Relaxed crystal structures

SbTe4SI3 (P21/m), relaxed in r2SCAN+D4:
{"group": "P2_1/m", "cell": {"a": 13.148, "b": 4.13, "c": 13.192, "beta": 114.12}, "sites": [["Sb", "2e", 0.0855, 0.25, 0.9405], ["S", "2e", 0.0593, 0.25, 0.116], ["I", "2e", 0.2743, 0.75, 0.0616], ["I", "2e", 0.0811, 0.75, 0.6838], ["Te", "2e", 0.2738, 0.25, 0.77], ["Te", "2e", 0.4426, 0.75, 0.8471], ["Te", "2e", 0.5237, 0.75, 0.669], ["Te", "2e", 0.3722, 0.25, 0.5335], ["I", "2e", 0.2111, 0.75, 0.3802]]}

SbTe5SI3 (P21/m), relaxed in r2SCAN+D4:
{"group": "P2_1/m", "cell": {"a": 14.689, "b": 4.109, "c": 14.077, "beta": 119.24}, "sites": [["Sb", "2e", 0.1204, 0.25, 0.0954], ["S", "2e", 0.0006, 0.25, 0.8984], ["I", "2e", 0.2497, 0.75, 0.0529], ["Te", "2e", 0.4317, 0.25, 0.9377], ["Te", "2e", 0.0879, 0.75, 0.4055], ["Te", "2e", 0.272, 0.75, 0.3756], ["Te", "2e", 0.1494, 0.25, 0.571], ["Te", "2e", 0.3912, 0.25, 0.5351], ["I", "2e", 0.1992, 0.75, 0.7538], ["I", "2e", 0.5102, 0.75, 0.7116]]}
